Relaxed surfaces of Ca3Ti2O7 (Cmc21)

Miller indices refer to the conventional cell with roughly a = 19.4 Å, b = 5.4 Å, c = 5.5 Å. A slab's termination, or an adsorbate's site, needn't be the most stable one. Unless it was free, the lattice is the bulk crystal's, which may come from another functional.

A (100) slab (12 Ca, 28 O and 8 Ti atoms), relaxed in r2SCAN:
48
Lattice="5.406 0 0 0 5.4503 0 0 0 32.3736" pbc="T T F"
O 4.411 0.056 7.535
O 0.995 2.781 7.535
Ca 1.249 0.47 7.745
Ca 4.157 3.195 7.745
O 2.96 1.809 9.15
O 2.446 4.534 9.15
Ti 4.053 0.263 9.388
Ti 1.353 2.989 9.388
O 0.248 1.287 9.696
O 5.158 4.012 9.696
O 3.67 0.286 11.338
O 1.736 3.011 11.338
Ca 4.07 2.722 11.358
Ca 1.336 5.448 11.358
O 0.21 1.336 12.977
O 5.196 4.061 12.977
Ti 4.054 0.234 13.268
Ti 1.352 2.959 13.268
O 2.918 1.767 13.511
O 2.488 4.493 13.511
Ca 1.304 0.412 14.978
Ca 4.102 3.137 14.978
O 4.397 0.091 15.17
O 1.009 2.816 15.17
O 1.694 0.091 17.204
O 3.712 2.816 17.204
Ca 4.007 0.412 17.396
Ca 1.399 3.137 17.396
O 0.215 1.767 18.862
O 5.191 4.493 18.862
Ti 1.351 0.234 19.105
Ti 4.055 2.959 19.105
O 2.913 1.336 19.397
O 2.493 4.061 19.397
O 0.967 0.286 21.035
Ca 1.367 2.722 21.016
O 4.439 3.011 21.035
Ca 4.039 5.448 21.016
O 2.951 1.287 22.678
O 2.455 4.012 22.678
Ti 1.35 0.263 22.986
Ti 4.056 2.989 22.986
O 0.257 1.809 23.223
O 5.149 4.534 23.223
Ca 3.952 0.47 24.629
Ca 1.454 3.195 24.629
O 1.708 0.056 24.839
O 3.698 2.781 24.839

A (010) slab (24 Ca, 56 O and 16 Ti atoms), relaxed in r2SCAN:
96
Lattice="5.4503 0 0 0 19.3863 0 0 0 25.412" pbc="T T F"
O 1.148 1.91 7.687
O 2.003 7.783 7.687
O 2.003 11.603 7.687
O 1.148 17.476 7.687
O 3.236 0 8.125
O 5.366 9.693 8.125
Ca 0.073 0 8.533
Ca 3.078 9.693 8.533
Ti 2.66 1.812 8.598
Ti 0.491 7.881 8.598
Ti 0.491 11.505 8.598
Ti 2.66 17.574 8.598
Ca 0.044 3.65 8.701
O 3.12 3.667 8.675
O 0.031 6.026 8.675
Ca 3.107 6.044 8.7
Ca 3.107 13.342 8.7
O 0.031 13.36 8.675
Ca 0.044 15.736 8.701
O 3.12 15.719 8.675
O 4.56 1.707 9.811
O 4.041 7.987 9.811
O 4.041 11.399 9.811
O 4.56 17.679 9.811
O 1.87 1.598 10.24
O 1.282 8.096 10.24
O 1.282 11.29 10.24
O 1.87 17.789 10.24
O 0.386 3.844 10.979
O 2.765 5.85 10.979
O 2.765 13.536 10.979
O 0.386 15.543 10.979
Ca 2.799 3.578 11.177
Ca 0.352 6.117 11.177
Ca 0.352 13.27 11.177
Ca 2.799 15.809 11.177
Ti 0.146 1.94 11.339
Ti 3.006 7.754 11.339
Ti 3.006 11.632 11.339
Ti 0.146 17.447 11.339
Ca 3.16 0 11.384
Ca 5.441 9.693 11.384
O 0.148 0 11.737
O 3.003 9.693 11.737
O 4.143 2.201 12.5
O 4.459 7.493 12.501
O 4.459 11.893 12.501
O 4.143 17.186 12.5
O 1.418 2.201 12.912
O 1.733 7.493 12.911
O 1.733 11.893 12.911
O 1.418 17.186 12.912
O 2.873 0 13.675
O 0.278 9.693 13.675
Ca 0.435 0 14.028
Ca 2.716 9.693 14.028
Ti 2.871 1.94 14.073
Ti 0.281 7.754 14.073
Ti 0.281 11.632 14.073
Ti 2.871 17.447 14.073
Ca 0.074 3.578 14.235
Ca 3.078 6.117 14.235
Ca 3.078 13.27 14.235
Ca 0.074 15.809 14.235
O 3.112 3.844 14.433
O 0.04 5.85 14.433
O 0.04 13.536 14.433
O 3.112 15.543 14.433
O 4.595 1.598 15.172
O 4.007 8.096 15.172
O 4.007 11.29 15.172
O 4.595 17.789 15.172
O 1.835 1.707 15.601
O 1.316 7.987 15.601
O 1.316 11.399 15.601
O 1.835 17.679 15.601
O 0.395 3.667 16.737
Ca 2.769 3.65 16.711
Ca 0.382 6.044 16.712
O 2.756 6.026 16.737
Ca 0.382 13.342 16.712
O 2.756 13.36 16.737
O 0.395 15.719 16.737
Ca 2.769 15.736 16.711
Ti 5.385 1.812 16.814
Ti 3.216 7.881 16.814
Ti 3.216 11.505 16.814
Ti 5.385 17.574 16.814
Ca 2.798 0 16.879
Ca 0.353 9.693 16.879
O 0.511 0 17.287
O 2.641 9.693 17.287
O 3.874 1.91 17.724
O 4.728 7.783 17.725
O 4.728 11.603 17.725
O 3.874 17.476 17.724

A (110) slab (12 Ca, 28 O and 8 Ti atoms), relaxed in r2SCAN:
48
Lattice="5.4503 0 0 0 10.063 0 0 0 26.1863" pbc="T T F"
O 2.055 6.28 7.754
O 5.443 4.389 8.128
Ca 3.186 4.401 8.171
Ti 0.517 6.063 8.625
O 5.312 7.916 8.689
O 2.019 9.802 8.836
Ca 3.077 7.758 9.21
Ti 0.508 9.432 9.678
O 4.036 5.764 9.9
O 2.739 3.342 10.1
O 0.022 1.113 10.286
Ca 3.116 1.076 10.303
O 1.28 5.704 10.264
Ca 0.342 3.476 10.41
O 4.091 8.948 10.943
Ti 2.962 5.006 11.216
O 1.312 8.677 11.152
Ca 5.398 6.854 11.794
O 4.388 4.291 12.217
O 2.978 6.72 12.229
Ti 2.959 8.741 12.417
O 2.653 0.602 12.483
O 1.655 4.172 12.534
Ca 0.278 0.246 12.616
Ca 3.003 2.556 13.57
O 5.378 2.2 13.703
O 4.38 8.694 13.652
Ti 0.234 4.124 13.769
O 0.253 6.145 13.958
O 1.663 8.574 13.97
Ca 2.673 6.011 14.392
O 4.037 4.189 15.034
Ti 0.237 7.86 14.97
O 1.366 3.918 15.243
Ca 3.067 9.389 15.776
Ca 0.391 1.726 15.883
O 2.747 1.69 15.9
O 4.005 7.161 15.922
O 0.014 9.523 16.087
O 1.311 7.101 16.286
Ti 3.233 3.433 16.508
Ca 0.352 5.107 16.977
O 4.744 3.063 17.35
O 2.587 4.949 17.497
Ti 3.243 6.802 17.562
Ca 0.461 8.464 18.015
O 2.718 8.476 18.059
O 4.781 6.586 18.433

A (001) slab (12 Ca, 28 O and 8 Ti atoms), relaxed in r2SCAN with the first 20 atoms held:
48
Lattice="5.406 0 0 -2.703 9.6931 0 0 0 25.4877" pbc="T T F"
Ca 1.331 0 11.195
O -1.006 3.83 11.284
O 1.697 5.863 11.284
Ti 4.055 1.932 11.432
Ti 1.352 7.762 11.432
O 3.668 0 11.476
Ca 1.305 3.636 11.608
Ca -1.398 6.057 11.608
O 0.21 1.634 12.527
O 2.913 8.059 12.527
O 2.919 2.173 12.96
O 0.216 7.52 12.96
Ca 4.075 0 13.92
O 1.006 3.83 14.009
O 3.709 5.863 14.009
O 1.738 0 14.201
Ti 1.351 1.932 14.158
Ti -1.352 7.762 14.158
Ca 4.101 3.636 14.333
Ca 1.398 6.057 14.333
O 3.093 1.96 7.786
O 0.39 7.733 7.786
O 1.247 0 8.529
Ca 4.158 0 8.595
O 1.046 3.745 8.611
O -1.657 5.948 8.611
Ti 1.585 1.957 8.708
Ti -1.118 7.736 8.708
Ca 4.195 3.673 8.838
Ca 1.492 6.02 8.838
O -0.306 1.694 9.862
O 2.397 7.999 9.862
O 2.39 2.049 10.364
O -0.313 7.644 10.364
O -0.301 1.607 15.249
O 2.402 8.086 15.249
O 2.37 2.106 15.788
O -0.333 7.587 15.788
Ca 1.387 0 16.664
Ti 4.225 1.82 16.849
O 4.201 3.784 16.773
O 1.498 5.909 16.773
Ti 1.522 7.873 16.849
Ca 1.208 3.659 16.923
Ca -1.495 6.034 16.923
O 3.594 0 17.146
O 0.275 1.777 17.84
O 2.978 7.916 17.84
